Relaxed structures from a DFT study of the reaction O-H* + GaEt3 → O-GaEt2* + C2H6 (first ligand exchange) on hydroxylated rutile SnO2(110), with 4.7 terminal OH and 4.7 bridging OH per nm²

They can include metastable forms and reference structures, such as a clean host or a free molecule. Learned potentials proposed many of the starting structures, and made any amorphous part.

A slab (C4GaH33O108Sn48), relaxed in r2SCAN+rVV10 with the first 90 atoms held:
194
Lattice="11.7086 0 0 4.0184 10.9974 0 0 0 32.5" pbc="T T F"
H 0.828 0.143 6.004
H 3.453 1.976 6.006
H 6.062 3.806 6
H 8.692 5.643 6.003
H 11.317 7.475 6.007
H 13.927 9.304 6.001
O 2.922 1.295 6.444
O 5.537 3.125 6.444
O 8.164 4.962 6.444
O 10.786 6.794 6.445
O 13.402 8.622 6.445
O 4.319 10.459 6.444
H 6.565 1.755 6.693
H 9.187 3.588 6.692
H 11.807 5.422 6.694
H 2.718 7.256 6.695
H 5.341 9.089 6.694
H 7.963 10.921 6.693
O 7.095 1.01 7.107
O 9.716 2.843 7.107
O 12.337 4.676 7.109
O 3.249 6.51 7.108
O 5.871 8.343 7.108
O 8.492 10.176 7.108
O 9.669 0.12 8.24
O 12.29 1.953 8.241
O 3.202 3.786 8.242
O 5.824 5.619 8.24
O 8.445 7.452 8.241
O 11.066 9.284 8.242
Sn 2.659 1.777 8.392
Sn 5.279 3.61 8.392
Sn 7.901 5.443 8.391
Sn 10.522 7.275 8.392
Sn 13.143 9.109 8.392
Sn 4.056 10.942 8.392
Sn 8.5 1.793 8.464
Sn 11.122 3.626 8.466
Sn 2.034 5.459 8.466
Sn 4.655 7.292 8.465
Sn 7.277 9.125 8.466
Sn 9.898 10.958 8.466
O 4.719 1.633 8.638
O 7.339 3.466 8.635
O 9.961 5.299 8.638
O 12.582 7.132 8.639
O 3.494 8.965 8.635
O 6.116 10.798 8.637
O 7.262 0.776 9.745
O 9.883 2.609 9.745
O 12.504 4.442 9.746
O 3.417 6.274 9.745
O 6.038 8.107 9.745
O 8.659 9.94 9.746
O 11.658 0.071 10.449
O 2.571 1.904 10.45
O 5.192 3.738 10.449
O 7.813 5.571 10.449
O 10.434 7.403 10.45
O 13.055 9.236 10.45
Sn 1.314 0.911 11.747
O 5.114 1.058 11.712
Sn 3.936 2.744 11.747
O 7.735 2.891 11.712
Sn 6.556 4.577 11.747
O 10.356 4.724 11.713
Sn 9.178 6.41 11.747
O 12.977 6.557 11.713
Sn 11.799 8.243 11.747
O 3.89 8.39 11.713
Sn 14.42 10.076 11.748
O 6.511 10.223 11.714
Sn 7.173 0.905 11.802
Sn 9.794 2.737 11.802
Sn 12.415 4.57 11.802
Sn 3.328 6.403 11.802
Sn 5.949 8.236 11.802
Sn 8.57 10.069 11.803
O 9.226 0.759 11.857
O 11.847 2.592 11.857
O 2.76 4.425 11.858
O 5.381 6.258 11.858
O 8.002 8.091 11.858
O 10.623 9.924 11.857
O 2.657 1.782 13.054
O 5.278 3.615 13.054
O 7.899 5.448 13.054
O 10.52 7.281 13.055
O 13.141 9.114 13.055
O 4.054 10.947 13.054
O 7.121 0.975 13.846
O 9.743 2.811 13.846
O 12.364 4.643 13.846
O 3.281 6.471 13.848
O 5.901 8.303 13.848
O 8.523 10.137 13.85
O 9.643 0.166 15.041
O 12.263 1.998 15.04
O 5.798 5.666 15.048
O 8.417 7.495 15.045
Sn 11.697 0.018 15.101
Sn 2.604 1.848 15.105
Sn 5.229 3.686 15.097
O 3.174 3.827 15.055
Sn 7.851 5.517 15.102
Sn 10.47 7.35 15.099
Sn 13.096 9.187 15.102
O 11.039 9.329 15.056
Sn 5.843 0.013 15.157
O 4.664 1.699 15.192
Sn 8.467 1.846 15.152
O 7.287 3.532 15.188
Sn 11.087 3.677 15.155
O 9.909 5.364 15.188
Sn 13.707 5.512 15.15
O 12.53 7.199 15.193
Sn 4.624 7.348 15.157
O 3.445 9.028 15.178
Sn 7.24 9.174 15.152
O 6.066 10.859 15.184
O 7.206 0.858 16.446
O 12.45 4.523 16.448
O 3.367 6.352 16.447
O 9.831 2.684 16.452
O 5.981 8.201 16.467
O 8.593 10.015 16.457
O 11.628 0.126 17.147
O 2.513 1.942 17.165
O 5.145 3.815 17.151
O 7.763 5.648 17.16
O 10.373 7.473 17.155
O 13.037 9.306 17.156
O 5.059 1.113 18.252
O 7.688 2.957 18.266
O 10.302 4.786 18.272
O 12.934 6.616 18.265
O 3.847 8.444 18.296
Sn 3.904 2.786 18.414
Sn 6.528 4.623 18.438
Sn 9.144 6.455 18.445
Sn 11.776 8.289 18.41
O 6.468 10.269 18.393
Sn 1.259 0.951 18.47
Sn 7.121 0.979 18.503
Sn 9.748 2.803 18.513
Sn 12.364 4.644 18.506
Sn 3.284 6.46 18.495
Sn 5.888 8.312 18.535
Sn 8.541 10.127 18.509
Sn 14.406 10.14 18.459
O 9.186 0.802 18.646
O 11.824 2.649 18.649
O 2.734 4.457 18.637
O 10.617 9.96 18.614
O 5.366 6.301 18.663
O 7.962 8.124 18.703
O 2.695 1.768 19.792
O 5.306 3.568 19.784
O 7.931 5.401 19.804
O 10.557 7.25 19.787
O 13.163 9.059 19.778
O 4.051 10.954 19.776
H 3.209 1.051 20.237
H 5.837 2.82 20.195
H 8.46 4.654 20.215
H 11.087 6.509 20.205
H 13.684 8.329 20.208
O 6.844 1.443 20.451
O 9.498 3.279 20.465
O 12.119 5.123 20.458
O 3.065 6.882 20.458
O 8.446 10.609 20.465
O 5.527 8.549 20.589
H 6.272 0.768 20.849
H 4.96 7.792 20.829
H 8.991 2.588 20.915
H 11.582 4.446 20.896
H 2.541 6.192 20.89
H 8.106 9.881 20.999
Ga 4.608 10.139 21.455
H 13.235 10.889 21.515
H 1.058 2.207 21.851
H 2.854 0.368 22.002
H 14.286 8.643 22.144
C 1.868 0.266 22.449
C 14.715 9.59 22.471
C 13.649 10.693 22.505
C 1.277 1.646 22.762
H 10.035 0.639 22.881
H 12.811 10.422 23.155
H 12.055 1.566 23.328
H 1.965 2.252 23.358
H 6.048 10.713 23.384
H 15.088 9.409 23.486

A slab (C4GaH33O108Sn48), relaxed in r2SCAN+rVV10 with the first 90 atoms held:
194
Lattice="11.7086 0 0 4.0184 10.9974 0 0 0 32.5" pbc="T T F"
H 0.828 0.143 6.004
H 3.453 1.976 6.006
H 6.062 3.806 6
H 8.692 5.643 6.003
H 11.317 7.475 6.007
H 13.927 9.304 6.001
O 2.922 1.295 6.444
O 5.537 3.125 6.444
O 8.164 4.962 6.444
O 10.786 6.794 6.445
O 13.402 8.622 6.445
O 4.319 10.459 6.444
H 6.565 1.755 6.693
H 9.187 3.588 6.692
H 11.807 5.422 6.694
H 2.718 7.256 6.695
H 5.341 9.089 6.694
H 7.963 10.921 6.693
O 7.095 1.01 7.107
O 9.716 2.843 7.107
O 12.337 4.676 7.109
O 3.249 6.51 7.108
O 5.871 8.343 7.108
O 8.492 10.176 7.108
O 9.669 0.12 8.24
O 12.29 1.953 8.241
O 3.202 3.786 8.242
O 5.824 5.619 8.24
O 8.445 7.452 8.241
O 11.066 9.284 8.242
Sn 2.659 1.777 8.392
Sn 5.279 3.61 8.392
Sn 7.901 5.443 8.391
Sn 10.522 7.275 8.392
Sn 13.143 9.109 8.392
Sn 4.056 10.942 8.392
Sn 8.5 1.793 8.464
Sn 11.122 3.626 8.466
Sn 2.034 5.459 8.466
Sn 4.655 7.292 8.465
Sn 7.277 9.125 8.466
Sn 9.898 10.958 8.466
O 4.719 1.633 8.638
O 7.339 3.466 8.635
O 9.961 5.299 8.638
O 12.582 7.132 8.639
O 3.494 8.965 8.635
O 6.116 10.798 8.637
O 7.262 0.776 9.745
O 9.883 2.609 9.745
O 12.504 4.442 9.746
O 3.417 6.274 9.745
O 6.038 8.107 9.745
O 8.659 9.94 9.746
O 11.658 0.071 10.449
O 2.571 1.904 10.45
O 5.192 3.738 10.449
O 7.813 5.571 10.449
O 10.434 7.403 10.45
O 13.055 9.236 10.45
Sn 1.314 0.911 11.747
O 5.114 1.058 11.712
Sn 3.936 2.744 11.747
O 7.735 2.891 11.712
Sn 6.556 4.577 11.747
O 10.356 4.724 11.713
Sn 9.178 6.41 11.747
O 12.977 6.557 11.713
Sn 11.799 8.243 11.747
O 3.89 8.39 11.713
Sn 14.42 10.076 11.748
O 6.511 10.223 11.714
Sn 7.173 0.905 11.802
Sn 9.794 2.737 11.802
Sn 12.415 4.57 11.802
Sn 3.328 6.403 11.802
Sn 5.949 8.236 11.802
Sn 8.57 10.069 11.803
O 9.226 0.759 11.857
O 11.847 2.592 11.857
O 2.76 4.425 11.858
O 5.381 6.258 11.858
O 8.002 8.091 11.858
O 10.623 9.924 11.857
O 2.657 1.782 13.054
O 5.278 3.615 13.054
O 7.899 5.448 13.054
O 10.52 7.281 13.055
O 13.141 9.114 13.055
O 4.054 10.947 13.054
O 7.121 0.975 13.846
O 9.743 2.811 13.846
O 12.364 4.643 13.846
O 3.282 6.471 13.848
O 5.902 8.303 13.848
O 8.524 10.137 13.85
O 9.643 0.166 15.041
O 12.263 1.998 15.04
O 5.798 5.666 15.048
O 8.417 7.495 15.045
Sn 11.697 0.018 15.101
Sn 2.604 1.848 15.105
Sn 5.228 3.686 15.098
O 3.173 3.827 15.056
Sn 7.851 5.517 15.101
Sn 13.708 5.512 15.15
Sn 10.471 7.35 15.098
Sn 13.096 9.186 15.102
O 11.039 9.329 15.057
Sn 5.843 0.013 15.157
O 4.664 1.698 15.192
Sn 8.466 1.846 15.152
O 7.287 3.532 15.187
Sn 11.087 3.678 15.154
O 9.909 5.364 15.187
O 12.53 7.199 15.192
Sn 4.624 7.348 15.157
O 3.445 9.028 15.179
Sn 7.241 9.175 15.152
O 6.066 10.859 15.184
O 7.206 0.859 16.446
O 12.45 4.523 16.448
O 3.367 6.352 16.447
O 9.831 2.685 16.451
O 5.981 8.201 16.465
O 8.593 10.016 16.457
O 11.628 0.126 17.147
O 2.513 1.941 17.167
O 5.144 3.814 17.152
O 7.763 5.647 17.159
O 10.375 7.473 17.154
O 13.037 9.305 17.156
O 5.059 1.113 18.256
O 7.687 2.956 18.266
O 10.302 4.786 18.271
O 12.935 6.616 18.266
O 3.848 8.444 18.298
Sn 3.903 2.786 18.417
Sn 6.528 4.623 18.437
Sn 9.144 6.455 18.444
Sn 11.776 8.29 18.411
O 6.468 10.27 18.392
Sn 1.258 0.951 18.472
Sn 7.122 0.978 18.503
Sn 9.748 2.804 18.512
Sn 12.364 4.644 18.506
Sn 3.285 6.46 18.495
Sn 5.89 8.312 18.532
Sn 8.541 10.128 18.509
Sn 14.406 10.139 18.458
O 9.187 0.803 18.646
O 11.823 2.649 18.648
O 2.734 4.457 18.638
O 10.617 9.961 18.612
O 5.366 6.3 18.661
O 7.963 8.124 18.699
O 2.689 1.772 19.797
O 5.306 3.569 19.785
O 7.931 5.402 19.803
O 10.557 7.25 19.787
O 13.161 9.065 19.782
O 4.052 10.945 19.775
H 5.837 2.821 20.197
H 8.46 4.655 20.213
H 11.088 6.507 20.204
H 13.682 8.335 20.208
H 3.197 1.064 20.261
O 6.847 1.441 20.452
O 9.495 3.28 20.464
O 12.114 5.123 20.457
O 3.068 6.883 20.458
O 8.447 10.595 20.468
O 5.543 8.547 20.588
H 4.975 7.793 20.831
H 6.276 0.766 20.85
H 8.981 2.593 20.911
H 11.575 4.446 20.891
H 2.544 6.193 20.891
H 8.123 9.852 20.99
Ga 4.621 10.134 21.453
H 13.316 10.973 21.611
H 2.889 0.191 22.133
H 1.592 1.358 22.148
H 14.254 8.666 22.104
C 1.846 0.328 22.417
C 14.745 9.564 22.475
C 13.757 10.733 22.581
H 10.225 0.644 22.951
H 12.933 10.509 23.264
H 3.412 9.305 23.471
C 1.698 0.133 23.931
H 5.967 10.112 24.236
H 0.676 0.324 24.266
H 2.353 0.808 24.487

A slab (C4GaH33O108Sn48), relaxed in r2SCAN+rVV10 with the first 90 atoms held:
194
Lattice="11.7086 0 0 4.0184 10.9974 0 0 0 32.5" pbc="T T F"
H 0.828 0.143 6.004
H 3.453 1.976 6.006
H 6.062 3.806 6
H 8.692 5.643 6.003
H 11.317 7.475 6.007
H 13.927 9.304 6.001
O 2.922 1.295 6.444
O 5.537 3.125 6.444
O 8.164 4.962 6.444
O 10.786 6.794 6.445
O 13.402 8.622 6.445
O 4.319 10.459 6.444
H 6.565 1.755 6.693
H 9.187 3.588 6.692
H 11.807 5.422 6.694
H 2.718 7.256 6.695
H 5.341 9.089 6.694
H 7.963 10.921 6.693
O 7.095 1.01 7.107
O 9.716 2.843 7.107
O 12.337 4.676 7.109
O 3.249 6.51 7.108
O 5.871 8.343 7.108
O 8.492 10.176 7.108
O 9.669 0.12 8.24
O 12.29 1.953 8.241
O 3.202 3.786 8.242
O 5.824 5.619 8.24
O 8.445 7.452 8.241
O 11.066 9.284 8.242
Sn 2.659 1.777 8.392
Sn 5.279 3.61 8.392
Sn 7.901 5.443 8.391
Sn 10.522 7.275 8.392
Sn 13.143 9.109 8.392
Sn 4.056 10.942 8.392
Sn 8.5 1.793 8.464
Sn 11.122 3.626 8.466
Sn 2.034 5.459 8.466
Sn 4.655 7.292 8.465
Sn 7.277 9.125 8.466
Sn 9.898 10.958 8.466
O 4.719 1.633 8.638
O 7.339 3.466 8.635
O 9.961 5.299 8.638
O 12.582 7.132 8.639
O 3.494 8.965 8.635
O 6.116 10.798 8.637
O 7.262 0.776 9.745
O 9.883 2.609 9.745
O 12.504 4.442 9.746
O 3.417 6.274 9.745
O 6.038 8.107 9.745
O 8.659 9.94 9.746
O 11.658 0.071 10.449
O 2.571 1.904 10.45
O 5.192 3.738 10.449
O 7.813 5.571 10.449
O 10.434 7.403 10.45
O 13.055 9.236 10.45
Sn 1.314 0.911 11.747
O 5.114 1.058 11.712
Sn 3.936 2.744 11.747
O 7.735 2.891 11.712
Sn 6.556 4.577 11.747
O 10.356 4.724 11.713
Sn 9.178 6.41 11.747
O 12.977 6.557 11.713
Sn 11.799 8.243 11.747
O 3.89 8.39 11.713
Sn 14.42 10.076 11.748
O 6.511 10.223 11.714
Sn 7.173 0.905 11.802
Sn 9.794 2.737 11.802
Sn 12.415 4.57 11.802
Sn 3.328 6.403 11.802
Sn 5.949 8.236 11.802
Sn 8.57 10.069 11.803
O 9.226 0.759 11.857
O 11.847 2.592 11.857
O 2.76 4.425 11.858
O 5.381 6.258 11.858
O 8.002 8.091 11.858
O 10.623 9.924 11.857
O 2.657 1.782 13.054
O 5.278 3.615 13.054
O 7.899 5.448 13.054
O 10.52 7.281 13.055
O 13.141 9.114 13.055
O 4.054 10.947 13.054
O 7.121 0.976 13.847
O 9.742 2.811 13.847
O 12.363 4.643 13.846
O 3.28 6.472 13.847
O 5.901 8.304 13.848
O 8.523 10.138 13.85
O 9.644 0.167 15.04
O 12.262 1.998 15.038
O 5.798 5.666 15.046
O 8.417 7.496 15.043
Sn 11.696 0.018 15.103
Sn 2.604 1.848 15.104
Sn 5.228 3.686 15.096
O 3.173 3.827 15.054
Sn 7.851 5.517 15.101
Sn 13.706 5.512 15.149
Sn 10.47 7.35 15.098
Sn 13.096 9.187 15.104
O 11.039 9.33 15.056
Sn 5.843 0.014 15.157
O 4.664 1.698 15.191
Sn 8.467 1.846 15.153
O 7.288 3.532 15.188
Sn 11.087 3.677 15.155
O 9.909 5.364 15.188
O 12.53 7.199 15.194
Sn 4.624 7.347 15.154
O 3.445 9.028 15.181
Sn 7.241 9.174 15.151
O 6.065 10.859 15.184
O 7.209 0.854 16.447
O 12.449 4.522 16.447
O 3.366 6.351 16.444
O 9.832 2.684 16.453
O 5.983 8.197 16.463
O 8.594 10.014 16.456
O 5.145 3.816 17.148
O 11.627 0.129 17.153
O 2.51 1.941 17.163
O 7.763 5.651 17.159
O 10.373 7.476 17.155
O 13.034 9.312 17.159
O 5.063 1.115 18.242
O 7.688 2.957 18.262
O 10.302 4.788 18.272
O 12.932 6.618 18.263
O 3.845 8.444 18.291
Sn 3.903 2.787 18.41
Sn 6.528 4.623 18.435
Sn 9.144 6.458 18.446
Sn 11.774 8.292 18.411
O 6.463 10.265 18.383
Sn 1.261 0.952 18.478
Sn 7.121 0.979 18.503
Sn 9.748 2.805 18.513
Sn 12.364 4.644 18.506
Sn 3.282 6.46 18.49
Sn 5.888 8.308 18.528
Sn 8.536 10.131 18.509
Sn 14.409 10.141 18.466
O 2.733 4.457 18.635
O 10.609 9.961 18.63
O 9.188 0.803 18.654
O 11.824 2.649 18.655
O 5.364 6.298 18.653
O 7.963 8.128 18.705
O 2.709 1.76 19.789
O 5.305 3.571 19.78
O 7.929 5.403 19.802
O 10.557 7.251 19.788
O 13.161 9.061 19.781
O 4.064 10.943 19.791
H 3.246 1.028 20.201
H 5.836 2.825 20.194
H 8.458 4.656 20.213
H 11.088 6.509 20.205
H 13.682 8.328 20.205
O 6.846 1.45 20.45
O 9.491 3.282 20.464
O 12.119 5.124 20.457
O 3.066 6.881 20.454
O 8.397 10.662 20.454
O 5.523 8.52 20.579
H 4.95 7.764 20.807
H 6.273 0.78 20.855
H 8.976 2.594 20.91
H 11.583 4.446 20.893
H 2.543 6.19 20.886
H 8.008 9.971 21.003
Ga 4.617 10.103 21.466
H 13.301 10.972 21.541
H 2.414 0.917 21.965
H 14.236 8.659 22.087
C 1.966 0.086 22.505
C 14.706 9.569 22.458
C 13.697 10.721 22.528
H 6.794 10.38 22.729
H 10.128 0.631 22.94
H 12.84 10.471 23.161
H 15.057 9.325 23.466
H 0.607 1.363 23.642
C 1.377 0.61 23.82
H 2.147 1.076 24.441
H 4.938 10.813 24.413

A slab (C4GaH33O108Sn48), relaxed in r2SCAN+rVV10 with the first 90 atoms held:
194
Lattice="11.7086 0 0 4.0184 10.9974 0 0 0 32.5" pbc="T T F"
H 0.828 0.143 6.003
H 3.453 1.976 6.006
H 6.062 3.806 6
H 8.692 5.643 6.003
H 11.317 7.475 6.007
H 13.927 9.304 6.001
O 2.922 1.295 6.444
O 5.537 3.125 6.444
O 8.164 4.962 6.444
O 10.786 6.794 6.445
O 13.402 8.622 6.445
O 4.319 10.459 6.444
H 6.565 1.755 6.693
H 9.187 3.588 6.692
H 11.807 5.422 6.694
H 2.718 7.256 6.695
H 5.341 9.089 6.694
H 7.963 10.921 6.693
O 7.095 1.01 7.107
O 9.716 2.843 7.107
O 12.337 4.676 7.109
O 3.249 6.51 7.108
O 5.871 8.343 7.108
O 8.492 10.176 7.108
O 9.669 0.12 8.24
O 12.29 1.953 8.241
O 3.202 3.786 8.242
O 5.824 5.618 8.24
O 8.445 7.452 8.241
O 11.066 9.284 8.242
Sn 2.659 1.777 8.392
Sn 5.279 3.61 8.392
Sn 7.901 5.443 8.391
Sn 10.522 7.275 8.392
Sn 13.143 9.109 8.392
Sn 4.056 10.942 8.392
Sn 8.5 1.793 8.464
Sn 11.122 3.626 8.466
Sn 2.034 5.459 8.466
Sn 4.655 7.292 8.465
Sn 7.277 9.125 8.466
Sn 9.898 10.958 8.466
O 4.719 1.633 8.638
O 7.339 3.466 8.635
O 9.961 5.299 8.638
O 12.582 7.132 8.638
O 3.494 8.965 8.635
O 6.116 10.798 8.637
O 7.262 0.776 9.745
O 9.883 2.609 9.745
O 12.504 4.442 9.746
O 3.417 6.274 9.746
O 6.038 8.107 9.745
O 8.659 9.94 9.746
O 11.658 0.071 10.449
O 5.192 3.738 10.449
O 7.813 5.57 10.449
O 2.571 1.904 10.45
O 10.434 7.403 10.45
O 13.056 9.236 10.45
Sn 1.314 0.911 11.747
O 5.114 1.058 11.712
Sn 3.936 2.744 11.747
O 7.735 2.891 11.712
Sn 6.556 4.577 11.747
O 10.356 4.724 11.713
Sn 9.178 6.41 11.747
O 12.977 6.557 11.713
Sn 11.799 8.243 11.747
O 3.89 8.39 11.713
Sn 14.42 10.076 11.748
O 6.511 10.223 11.714
Sn 7.173 0.904 11.802
Sn 9.794 2.737 11.802
Sn 12.415 4.57 11.802
Sn 3.328 6.403 11.802
Sn 5.949 8.236 11.802
Sn 8.57 10.069 11.802
O 9.226 0.759 11.857
O 11.847 2.592 11.857
O 2.76 4.425 11.858
O 5.381 6.258 11.858
O 8.002 8.091 11.858
O 10.623 9.924 11.857
O 2.657 1.782 13.054
O 5.278 3.615 13.054
O 7.899 5.448 13.054
O 10.52 7.28 13.054
O 13.141 9.114 13.054
O 4.054 10.947 13.054
O 7.127 0.972 13.849
O 9.742 2.807 13.847
O 12.365 4.643 13.846
O 3.277 6.475 13.846
O 5.903 8.304 13.848
O 8.524 10.136 13.848
O 12.264 1.999 15.04
O 3.176 3.83 15.04
O 8.42 7.499 15.048
O 11.038 9.328 15.045
Sn 11.699 0.021 15.102
O 9.642 0.164 15.056
Sn 2.61 1.851 15.1
Sn 5.226 3.681 15.105
Sn 7.85 5.518 15.097
O 5.795 5.66 15.055
Sn 10.473 7.349 15.101
Sn 13.092 9.182 15.098
Sn 5.844 0.01 15.151
O 4.67 1.694 15.183
Sn 8.465 1.846 15.157
O 7.286 3.531 15.192
Sn 11.088 3.678 15.152
O 9.909 5.365 15.187
Sn 13.709 5.51 15.154
O 12.53 7.196 15.187
Sn 4.621 7.344 15.15
O 3.443 9.031 15.191
Sn 7.246 9.18 15.156
O 6.067 10.86 15.178
O 9.827 2.691 16.446
O 3.363 6.355 16.447
O 5.989 8.185 16.447
O 7.196 0.851 16.456
O 12.453 4.517 16.451
O 8.603 10.033 16.465
O 2.541 1.958 17.147
O 11.641 0.14 17.156
O 5.134 3.773 17.167
O 7.766 5.646 17.152
O 10.385 7.48 17.159
O 12.997 9.305 17.154
O 7.681 2.945 18.256
O 10.309 4.789 18.266
O 12.924 6.619 18.272
O 3.847 8.449 18.264
O 6.47 10.276 18.299
O 5.071 1.105 18.39
Sn 6.524 4.618 18.416
Sn 9.149 6.455 18.437
Sn 11.766 8.287 18.443
Sn 14.397 10.122 18.411
Sn 1.301 0.974 18.458
Sn 7.144 0.963 18.509
Sn 3.88 2.783 18.471
Sn 9.744 2.811 18.503
Sn 12.369 4.636 18.512
Sn 3.278 6.476 18.505
Sn 5.906 8.292 18.495
Sn 8.512 10.144 18.531
O 9.22 0.796 18.61
O 11.809 2.635 18.646
O 2.736 4.481 18.648
O 5.356 6.289 18.636
O 7.988 8.133 18.662
O 10.585 9.956 18.697
O 2.656 1.78 19.776
O 5.31 3.605 19.797
O 7.927 5.401 19.785
O 10.552 7.235 19.803
O 13.178 9.084 19.787
O 4.075 10.896 19.781
H 8.457 4.654 20.198
H 11.081 6.489 20.214
H 13.708 8.343 20.205
H 4.597 10.164 20.206
H 5.815 2.897 20.262
O 7.052 1.428 20.467
O 9.47 3.272 20.453
O 12.117 5.111 20.464
O 3.032 6.956 20.457
O 5.682 8.714 20.457
O 8.17 10.38 20.588
H 7.609 9.623 20.836
H 8.898 2.597 20.85
H 11.601 4.424 20.91
H 2.495 6.278 20.894
H 5.151 8.027 20.885
H 6.731 0.684 20.99
Ga 3.226 0.968 21.454
H 11.933 1.815 21.61
H 5.513 2.034 22.132
H 5.171 10.494 22.096
H 4.203 3.187 22.165
C 4.47 2.157 22.423
C 1.641 0.392 22.473
C 0.653 1.56 22.582
H 1.134 2.463 22.972
H 11.527 1.327 23.25
H 2.015 0.128 23.468
C 4.332 1.944 23.935
H 4.599 0.926 24.229
H 3.309 2.115 24.277
H 4.979 2.623 24.495

A slab (C4GaH33O108Sn48), relaxed in r2SCAN+rVV10 with the first 90 atoms held:
194
Lattice="11.7086 0 0 4.0184 10.9974 0 0 0 32.5" pbc="T T F"
H 0.828 0.143 6.003
H 3.453 1.976 6.006
H 6.062 3.806 6
H 8.692 5.643 6.003
H 11.317 7.475 6.007
H 13.927 9.304 6.001
O 2.922 1.295 6.444
O 5.537 3.125 6.444
O 8.164 4.962 6.444
O 10.786 6.794 6.445
O 13.402 8.622 6.445
O 4.319 10.459 6.444
H 6.565 1.755 6.693
H 9.187 3.588 6.692
H 11.807 5.422 6.694
H 2.718 7.256 6.695
H 5.341 9.089 6.694
H 7.963 10.921 6.693
O 7.095 1.01 7.107
O 9.716 2.843 7.107
O 12.337 4.676 7.109
O 3.249 6.51 7.108
O 5.871 8.343 7.108
O 8.492 10.176 7.108
O 9.669 0.12 8.24
O 12.29 1.953 8.241
O 3.202 3.786 8.242
O 5.824 5.618 8.24
O 8.445 7.452 8.241
O 11.066 9.284 8.242
Sn 2.659 1.777 8.392
Sn 5.279 3.61 8.392
Sn 7.901 5.443 8.391
Sn 10.522 7.275 8.392
Sn 13.143 9.109 8.392
Sn 4.056 10.942 8.392
Sn 8.5 1.793 8.464
Sn 11.122 3.626 8.466
Sn 2.034 5.459 8.466
Sn 4.655 7.292 8.465
Sn 7.277 9.125 8.466
Sn 9.898 10.958 8.466
O 4.719 1.633 8.638
O 7.339 3.466 8.635
O 9.961 5.299 8.638
O 12.582 7.132 8.638
O 3.494 8.965 8.635
O 6.116 10.798 8.637
O 7.262 0.776 9.745
O 9.883 2.609 9.745
O 12.504 4.442 9.746
O 3.417 6.274 9.746
O 6.038 8.107 9.745
O 8.659 9.94 9.746
O 11.658 0.071 10.449
O 5.192 3.738 10.449
O 7.813 5.57 10.449
O 2.571 1.904 10.45
O 10.434 7.403 10.45
O 13.056 9.236 10.45
Sn 1.314 0.911 11.747
O 5.114 1.058 11.712
Sn 3.936 2.744 11.747
O 7.735 2.891 11.712
Sn 6.556 4.577 11.747
O 10.356 4.724 11.713
Sn 9.178 6.41 11.747
O 12.977 6.557 11.713
Sn 11.799 8.243 11.747
O 3.89 8.39 11.713
Sn 14.42 10.076 11.748
O 6.511 10.223 11.714
Sn 7.173 0.904 11.802
Sn 9.794 2.737 11.802
Sn 12.415 4.57 11.802
Sn 3.328 6.403 11.802
Sn 5.949 8.236 11.802
Sn 8.57 10.069 11.802
O 9.226 0.759 11.857
O 11.847 2.592 11.857
O 2.76 4.425 11.858
O 5.381 6.258 11.858
O 8.002 8.091 11.858
O 10.623 9.924 11.857
O 2.657 1.782 13.054
O 5.278 3.615 13.054
O 7.899 5.448 13.054
O 10.52 7.28 13.054
O 13.141 9.114 13.054
O 4.054 10.947 13.054
O 7.123 0.978 13.846
O 9.743 2.81 13.847
O 12.367 4.643 13.847
O 3.279 6.47 13.849
O 5.902 8.304 13.847
O 8.523 10.137 13.847
O 9.642 0.165 15.039
O 12.261 1.996 15.041
O 5.798 5.664 15.044
O 8.415 7.496 15.047
Sn 5.846 0.014 15.149
Sn 11.695 0.017 15.102
Sn 2.603 1.85 15.103
Sn 5.229 3.685 15.099
O 3.175 3.83 15.057
Sn 7.85 5.516 15.101
Sn 4.624 7.344 15.15
Sn 10.471 7.351 15.097
Sn 13.097 9.185 15.105
O 11.043 9.33 15.054
O 4.665 1.699 15.193
Sn 8.468 1.845 15.154
O 7.288 3.531 15.188
Sn 11.087 3.678 15.152
O 9.908 5.364 15.188
Sn 13.709 5.513 15.158
O 12.531 7.199 15.19
O 3.446 9.026 15.184
Sn 7.239 9.176 15.153
O 6.065 10.859 15.18
O 7.206 0.856 16.447
O 12.449 4.52 16.447
O 8.605 10.015 16.444
O 9.832 2.684 16.452
O 3.371 6.363 16.457
O 5.973 8.191 16.462
O 10.379 7.474 17.149
O 11.616 0.119 17.151
O 2.509 1.949 17.159
O 5.145 3.819 17.155
O 7.755 5.644 17.158
O 13.041 9.304 17.164
O 12.943 6.626 18.246
O 5.072 1.121 18.265
O 7.694 2.964 18.271
O 10.311 4.79 18.263
O 6.475 10.283 18.291
Sn 3.898 2.783 18.413
Sn 6.524 4.624 18.445
Sn 9.145 6.452 18.434
Sn 11.77 8.288 18.414
O 3.866 8.448 18.387
Sn 1.257 0.944 18.462
Sn 7.121 0.978 18.505
Sn 9.747 2.804 18.512
Sn 12.363 4.644 18.503
Sn 3.282 6.455 18.511
Sn 5.903 8.315 18.523
Sn 8.532 10.131 18.492
Sn 14.4 10.139 18.474
O 2.729 4.449 18.626
O 10.602 9.96 18.636
O 9.181 0.801 18.651
O 11.819 2.643 18.652
O 5.36 6.305 18.702
O 7.971 8.12 18.652
O 2.695 1.745 19.784
O 5.294 3.569 19.788
O 7.931 5.404 19.801
O 10.552 7.239 19.782
O 13.144 9.067 19.794
O 4.054 10.935 19.785
H 3.203 1.005 20.21
H 5.809 2.815 20.204
H 8.451 4.65 20.212
H 11.072 6.484 20.195
H 13.647 8.317 20.209
O 6.754 1.377 20.456
O 9.384 3.209 20.463
O 12.016 5.064 20.45
O 2.833 6.752 20.458
O 8.207 10.477 20.456
O 5.836 8.724 20.575
H 6.742 9.004 20.805
H 7.574 1.649 20.892
H 10.206 3.454 20.911
H 12.843 5.373 20.852
H 9.035 10.729 20.89
H 3.614 6.868 21.012
Ga 4.656 10.114 21.444
H 12.509 2.248 21.558
H 14.195 8.692 22.013
H 2.68 0.624 22.131
C 1.659 0.457 22.471
C 0.875 1.773 22.538
C 15.022 9.167 22.534
H 11.563 1.617 22.902
H 4.513 7.359 22.874
H 14.57 9.954 23.149
H 1.348 2.494 23.21
C 4.024 8.157 23.442
H 1.747 0.03 23.476
H 4.811 8.631 24.035
H 3.333 7.681 24.142
